Relaxed surfaces of CaGeB2O6 (R-3)

Miller indices refer to the conventional cell with roughly a = 4.8 Å, c = 15.5 Å. A slab's termination, or an adsorbate's site, needn't be the most stable one. Unless it was free, the lattice is the bulk crystal's, which may come from another functional.

A (10-14) slab (6 B, 3 Ca, 3 Ge and 18 O atoms), relaxed in r2SCAN:
30
Lattice="4.7081 0 0 0 7.5302 0 0 0 22.7068" pbc="T T F"
O 4.386 7.1 7.785
O 1.009 3.452 7.917
B 0.08 0.696 8.34
O 1.489 0.948 8.421
Ca 2.34 6.235 8.405
O 3.433 4.032 8.458
Ge 2.373 2.528 8.741
B 0.095 4.122 8.687
O 3.956 1.587 9.068
O 0.579 5.011 9.622
O 1.88 2.726 10.478
O 3.181 6.331 10.649
B 2.373 3.735 11.299
O 0.975 7.019 11.271
Ca 0 1.643 11.353
O 3.733 3.797 11.436
Ge 0 5.408 11.353
B 2.335 7.081 11.408
O 1.527 4.485 12.058
O 2.828 0.56 12.229
O 4.129 5.805 13.084
O 0.752 1.699 13.638
Ge 2.335 0.757 13.965
B 4.613 6.694 14.02
O 1.275 6.784 14.249
O 3.219 2.337 14.286
Ca 2.368 4.581 14.301
B 4.628 2.59 14.367
O 3.699 7.364 14.79
O 0.322 3.716 14.921

A (10-14) slab with H2O added as an adsorbate (12 B, 6 Ca, 6 Ge, 2 H and 37 O atoms), relaxed in r2SCAN with the first 36 atoms held:
63
Lattice="4.7081 7.5302 0 -4.7081 7.5302 0 0 0 22.7068" pbc="T T F"
O -0.322 7.1 6.535
O 4.386 7.1 6.535
O 1.009 3.452 6.667
O 1.009 10.982 6.667
B 0.08 0.696 7.09
B 0.08 8.226 7.09
O -1.275 4.032 7.208
Ca -2.368 6.235 7.155
Ca 2.34 6.235 7.155
O -3.219 8.479 7.171
O 1.489 8.479 7.171
O -1.275 11.563 7.208
B 0.095 4.122 7.437
B 0.095 11.652 7.437
Ge -2.335 10.059 7.491
Ge 2.373 10.059 7.491
O -0.752 1.587 7.818
O -0.752 9.117 7.818
O 0.579 5.011 8.372
O 0.579 12.541 8.372
O -2.828 10.256 9.228
O 1.88 10.256 9.228
O -1.527 6.331 9.399
O 3.181 6.331 9.399
B -2.335 3.735 10.049
O -3.733 7.019 10.021
O 0.975 7.019 10.021
B -2.335 11.265 10.049
Ca 0 1.643 10.103
Ge 0 5.408 10.103
Ca 0 9.173 10.103
Ge 0 12.938 10.103
O -0.975 3.797 10.186
B -2.373 7.081 10.158
B 2.335 7.081 10.158
O -0.975 11.327 10.186
O 1.52 4.486 10.798
O 1.531 12.014 10.812
O -1.886 8.098 10.981
O 2.842 8.078 10.972
O -0.569 5.827 11.833
O -0.566 13.307 11.861
O 0.749 9.191 12.344
O 0.788 1.763 12.414
Ge -2.358 8.316 12.723
Ge 2.338 8.274 12.697
B -0.091 6.716 12.77
B -0.085 14.224 12.766
O -3.42 6.802 12.995
O 1.277 6.792 13.013
O 3.2 9.853 12.969
B -0.121 2.604 13.11
Ca -2.253 4.576 13.059
Ca 2.224 4.577 13.091
O -1.434 9.896 13.059
B -0.017 10.06 13.15
O -1.003 7.382 13.545
O 3.727 7.403 13.524
O 0.182 3.757 13.675
O 0.525 11.07 13.817
H -0.493 11.866 14.779
O -1.309 12.353 15.109
H -1.038 13.249 15.33

A (10-14) slab with H2O added as an adsorbate (12 B, 6 Ca, 6 Ge, 2 H and 37 O atoms), relaxed in r2SCAN with the first 36 atoms held:
63
Lattice="4.7081 7.5302 0 -4.7081 7.5302 0 0 0 22.7068" pbc="T T F"
O -0.322 7.1 6.535
O 4.386 7.1 6.535
O 1.009 3.452 6.667
O 1.009 10.982 6.667
B 0.08 0.696 7.09
B 0.08 8.226 7.09
O -1.275 4.032 7.208
Ca -2.368 6.235 7.155
Ca 2.34 6.235 7.155
O -3.219 8.479 7.171
O 1.489 8.479 7.171
O -1.275 11.563 7.208
B 0.095 4.122 7.437
B 0.095 11.652 7.437
Ge -2.335 10.059 7.491
Ge 2.373 10.059 7.491
O -0.752 1.587 7.818
O -0.752 9.117 7.818
O 0.579 5.011 8.372
O 0.579 12.541 8.372
O -2.828 10.256 9.228
O 1.88 10.256 9.228
O -1.527 6.331 9.399
O 3.181 6.331 9.399
B -2.335 3.735 10.049
O -3.733 7.019 10.021
O 0.975 7.019 10.021
B -2.335 11.265 10.049
Ca 0 1.643 10.103
Ge 0 5.408 10.103
Ca 0 9.173 10.103
Ge 0 12.938 10.103
O -0.975 3.797 10.186
B -2.373 7.081 10.158
B 2.335 7.081 10.158
O -0.975 11.327 10.186
O 1.53 4.485 10.807
O 1.523 12.014 10.806
O -1.863 8.042 11.02
O 2.836 8.096 10.969
O -0.593 13.347 11.834
O -0.521 5.743 11.879
O 0.76 1.695 12.276
O 0.82 9.276 12.385
Ge 2.37 8.323 12.699
B -0.052 6.696 12.766
Ge -2.362 8.316 12.807
B -0.073 14.23 12.751
O -1.432 9.915 12.898
O -1.426 2.393 13
Ca -2.389 4.607 13.006
Ca 2.414 4.582 13.009
O -3.419 6.752 12.971
O 1.327 6.803 12.98
B -0.014 2.538 13.087
B -0.052 10.158 13.081
O -0.95 7.38 13.524
O 3.758 7.421 13.536
O 0.329 11.271 13.686
O 0.535 3.473 13.865
H -3.343 9.671 14.68
O -2.968 8.748 14.751
H -3.735 8.174 14.899

A (10-14) slab with NH3 added as an adsorbate (12 B, 6 Ca, 6 Ge, 3 H, 1 N and 36 O atoms), relaxed in r2SCAN with the first 36 atoms held:
64
Lattice="4.7081 7.5302 0 -4.7081 7.5302 0 0 0 22.7068" pbc="T T F"
O -0.322 7.1 6.535
O 4.386 7.1 6.535
O 1.009 3.452 6.667
O 1.009 10.982 6.667
B 0.08 0.696 7.09
B 0.08 8.226 7.09
O -1.275 4.032 7.208
Ca -2.368 6.235 7.155
Ca 2.34 6.235 7.155
O -3.219 8.479 7.171
O 1.489 8.479 7.171
O -1.275 11.563 7.208
B 0.095 4.122 7.437
B 0.095 11.652 7.437
Ge -2.335 10.059 7.491
Ge 2.373 10.059 7.491
O -0.752 1.587 7.818
O -0.752 9.117 7.818
O 0.579 5.011 8.372
O 0.579 12.541 8.372
O -2.828 10.256 9.228
O 1.88 10.256 9.228
O -1.527 6.331 9.399
O 3.181 6.331 9.399
B -2.335 3.735 10.049
O -3.733 7.019 10.021
O 0.975 7.019 10.021
B -2.335 11.265 10.049
Ca 0 1.643 10.103
Ge 0 5.408 10.103
Ca 0 9.173 10.103
Ge 0 12.938 10.103
O -0.975 3.797 10.186
B -2.373 7.081 10.158
B 2.335 7.081 10.158
O -0.975 11.327 10.186
O 1.527 4.486 10.801
O 1.524 12.013 10.806
O -1.87 8.044 11.029
O 2.842 8.091 10.971
O -0.603 13.328 11.83
O -0.521 5.761 11.868
O 0.76 1.718 12.305
O 0.82 9.256 12.376
Ge 2.378 8.31 12.701
B -0.069 14.207 12.744
B -0.047 6.692 12.77
Ge -2.378 8.319 12.828
O -3.415 6.726 12.936
O -1.412 9.92 12.917
O -1.441 2.371 13.025
Ca -2.35 4.595 12.995
Ca 2.387 4.577 12.978
O 1.33 6.795 12.99
B -0.031 2.57 13.095
B -0.027 10.149 13.085
O -0.946 7.361 13.543
O 3.764 7.398 13.533
O 0.383 11.238 13.716
O 0.459 3.582 13.803
N -2.927 8.671 14.794
H -3.244 9.639 14.888
H -3.694 8.048 15.027
H -2.129 8.484 15.389

A (10-14) slab with NH3 added as an adsorbate (12 B, 6 Ca, 6 Ge, 3 H, 1 N and 36 O atoms), relaxed in r2SCAN with the first 36 atoms held:
64
Lattice="4.7081 7.5302 0 -4.7081 7.5302 0 0 0 22.7068" pbc="T T F"
O -0.322 7.1 6.535
O 4.386 7.1 6.535
O 1.009 3.452 6.667
O 1.009 10.982 6.667
B 0.08 0.696 7.09
B 0.08 8.226 7.09
O -1.275 4.032 7.208
Ca -2.368 6.235 7.155
Ca 2.34 6.235 7.155
O -3.219 8.479 7.171
O 1.489 8.479 7.171
O -1.275 11.563 7.208
B 0.095 4.122 7.437
B 0.095 11.652 7.437
Ge -2.335 10.059 7.491
Ge 2.373 10.059 7.491
O -0.752 1.587 7.818
O -0.752 9.117 7.818
O 0.579 5.011 8.372
O 0.579 12.541 8.372
O -2.828 10.256 9.228
O 1.88 10.256 9.228
O -1.527 6.331 9.399
O 3.181 6.331 9.399
B -2.335 3.735 10.049
O -3.733 7.019 10.021
O 0.975 7.019 10.021
B -2.335 11.265 10.049
Ca 0 1.643 10.103
Ge 0 5.408 10.103
Ca 0 9.173 10.103
Ge 0 12.938 10.103
O -0.975 3.797 10.186
B -2.373 7.081 10.158
B 2.335 7.081 10.158
O -0.975 11.327 10.186
O 1.521 4.486 10.799
O 1.53 12.015 10.809
O -1.883 8.095 10.981
O 2.839 8.081 10.974
O -0.573 5.819 11.835
O -0.566 13.316 11.855
O 0.777 1.743 12.404
O 0.747 9.2 12.353
Ge -2.36 8.309 12.72
Ge 2.334 8.279 12.699
B -0.093 6.708 12.772
B -0.087 14.226 12.77
Ca -2.288 4.574 13.048
O -3.424 6.8 13.002
O 1.275 6.792 13.01
O 3.205 9.856 12.99
B -0.109 2.597 13.114
Ca 2.274 4.583 13.094
O -1.449 9.885 13.064
B -0.03 10.082 13.147
O -1.005 7.372 13.549
O 3.717 7.392 13.531
O 0.225 3.735 13.69
O 0.475 11.123 13.781
H -0.689 11.929 15.22
N -1.572 12.416 15.396
H 3.35 5.85 15.622
H 2.689 4.466 16.2

A (10-14) slab (12 B, 6 Ca, 6 Ge and 36 O atoms), relaxed in HSE06+D4 with the first 36 atoms held:
60
Lattice="4.7081 7.5302 0 -4.7081 7.5302 0 0 0 22.7068" pbc="T T F"
O -0.322 7.1 6.535
O 4.386 7.1 6.535
O 1.009 3.452 6.667
O 1.009 10.982 6.667
B 0.08 0.696 7.09
B 0.08 8.226 7.09
O -1.275 4.032 7.208
Ca -2.368 6.235 7.155
Ca 2.34 6.235 7.155
O -3.219 8.479 7.171
O 1.489 8.479 7.171
O -1.275 11.563 7.208
B 0.095 4.122 7.437
B 0.095 11.652 7.437
Ge -2.335 10.059 7.491
Ge 2.373 10.059 7.491
O -0.752 1.587 7.818
O -0.752 9.117 7.818
O 0.579 5.011 8.372
O 0.579 12.541 8.372
O -2.828 10.256 9.228
O 1.88 10.256 9.228
O -1.527 6.331 9.399
O 3.181 6.331 9.399
B -2.335 3.735 10.049
O -3.733 7.019 10.021
O 0.975 7.019 10.021
B -2.335 11.265 10.049
Ca 0 1.643 10.103
Ge 0 5.408 10.103
Ca 0 9.173 10.103
Ge 0 12.938 10.103
O -0.975 3.797 10.186
B -2.373 7.081 10.158
B 2.335 7.081 10.158
O -0.975 11.327 10.186
O 1.528 4.486 10.799
O 1.528 12.016 10.799
O -1.881 8.091 10.968
O 2.827 8.091 10.968
O -0.571 5.805 11.831
O -0.571 13.335 11.831
O 0.76 1.705 12.373
O 0.76 9.235 12.373
Ge -2.372 8.301 12.697
Ge 2.336 8.301 12.697
B -0.095 6.706 12.754
B -0.095 14.236 12.754
Ca -2.363 4.592 13.038
Ca 2.345 4.592 13.038
O -3.436 6.802 12.987
O 1.272 6.802 12.987
O -1.48 9.874 13.009
O 3.228 9.874 13.009
B -0.076 2.59 13.101
B -0.076 10.12 13.101
O -1.013 7.377 13.512
O 3.695 7.377 13.512
O 0.337 3.702 13.667
O 0.337 11.232 13.667

A (10-14) slab with H2O added as an adsorbate (12 B, 6 Ca, 6 Ge, 2 H and 37 O atoms), relaxed in HSE06+D4 with the first 36 atoms held:
63
Lattice="4.7081 7.5302 0 -4.7081 7.5302 0 0 0 22.7068" pbc="T T F"
O -0.322 7.1 6.535
O 4.386 7.1 6.535
O 1.009 3.452 6.667
O 1.009 10.982 6.667
B 0.08 0.696 7.09
B 0.08 8.226 7.09
O -1.275 4.032 7.208
Ca -2.368 6.235 7.155
Ca 2.34 6.235 7.155
O -3.219 8.479 7.171
O 1.489 8.479 7.171
O -1.275 11.563 7.208
B 0.095 4.122 7.437
B 0.095 11.652 7.437
Ge -2.335 10.059 7.491
Ge 2.373 10.059 7.491
O -0.752 1.587 7.818
O -0.752 9.117 7.818
O 0.579 5.011 8.372
O 0.579 12.541 8.372
O -2.828 10.256 9.228
O 1.88 10.256 9.228
O -1.527 6.331 9.399
O 3.181 6.331 9.399
B -2.335 3.735 10.049
O -3.733 7.019 10.021
O 0.975 7.019 10.021
B -2.335 11.265 10.049
Ca 0 1.643 10.103
Ge 0 5.408 10.103
Ca 0 9.173 10.103
Ge 0 12.938 10.103
O -0.975 3.797 10.186
B -2.373 7.081 10.158
B 2.335 7.081 10.158
O -0.975 11.327 10.186
O 1.52 4.487 10.791
O 1.531 12.014 10.805
O -1.885 8.098 10.971
O 2.842 8.078 10.962
O -0.563 5.827 11.829
O -0.554 13.311 11.851
O 0.759 9.199 12.328
O 0.795 1.768 12.399
Ge -2.356 8.325 12.703
Ge 2.34 8.281 12.679
B -0.08 14.234 12.749
B -0.091 6.726 12.755
O 3.209 9.853 12.944
Ca -2.263 4.571 13.042
O -3.421 6.819 12.981
O 1.274 6.809 12.998
O -1.428 9.899 13.026
B -0.118 2.603 13.09
Ca 2.21 4.586 13.079
B -0.016 10.061 13.128
O -1.005 7.395 13.518
O 3.724 7.409 13.498
O 0.185 3.748 13.66
O 0.524 11.063 13.803
H -0.491 11.85 14.753
O -1.303 12.341 15.082
H -1.032 13.229 15.319

A (10-14) slab with NH3 added as an adsorbate (12 B, 6 Ca, 6 Ge, 3 H, 1 N and 36 O atoms), relaxed in HSE06+D4 with the first 36 atoms held:
64
Lattice="4.7081 7.5302 0 -4.7081 7.5302 0 0 0 22.7068" pbc="T T F"
O -0.322 7.1 6.535
O 4.386 7.1 6.535
O 1.009 3.452 6.667
O 1.009 10.982 6.667
B 0.08 0.696 7.09
B 0.08 8.226 7.09
O -1.275 4.032 7.208
Ca -2.368 6.235 7.155
Ca 2.34 6.235 7.155
O -3.219 8.479 7.171
O 1.489 8.479 7.171
O -1.275 11.563 7.208
B 0.095 4.122 7.437
B 0.095 11.652 7.437
Ge -2.335 10.059 7.491
Ge 2.373 10.059 7.491
O -0.752 1.587 7.818
O -0.752 9.117 7.818
O 0.579 5.011 8.372
O 0.579 12.541 8.372
O -2.828 10.256 9.228
O 1.88 10.256 9.228
O -1.527 6.331 9.399
O 3.181 6.331 9.399
B -2.335 3.735 10.049
O -3.733 7.019 10.021
O 0.975 7.019 10.021
B -2.335 11.265 10.049
Ca 0 1.643 10.103
Ge 0 5.408 10.103
Ca 0 9.173 10.103
Ge 0 12.938 10.103
O -0.975 3.797 10.186
B -2.373 7.081 10.158
B 2.335 7.081 10.158
O -0.975 11.327 10.186
O 1.527 4.486 10.794
O 1.524 12.013 10.799
O -1.87 8.044 11.019
O 2.843 8.091 10.96
O -0.594 13.325 11.829
O -0.51 5.759 11.865
O 0.769 1.723 12.289
O 0.831 9.258 12.364
Ge 2.383 8.319 12.683
B -0.067 14.217 12.73
B -0.041 6.7 12.755
Ge -2.372 8.329 12.808
O -3.417 6.742 12.927
O -1.398 9.925 12.888
O -1.43 2.376 12.998
Ca -2.363 4.61 12.986
Ca 2.37 4.587 12.963
O 1.331 6.809 12.978
B -0.025 2.565 13.081
B -0.017 10.143 13.076
O -0.944 7.369 13.517
O 3.762 7.409 13.508
O 0.401 11.216 13.721
O 0.472 3.561 13.802
N -2.9 8.695 14.766
H -3.26 9.65 14.835
H -3.632 8.046 15.034
H -2.082 8.565 15.347
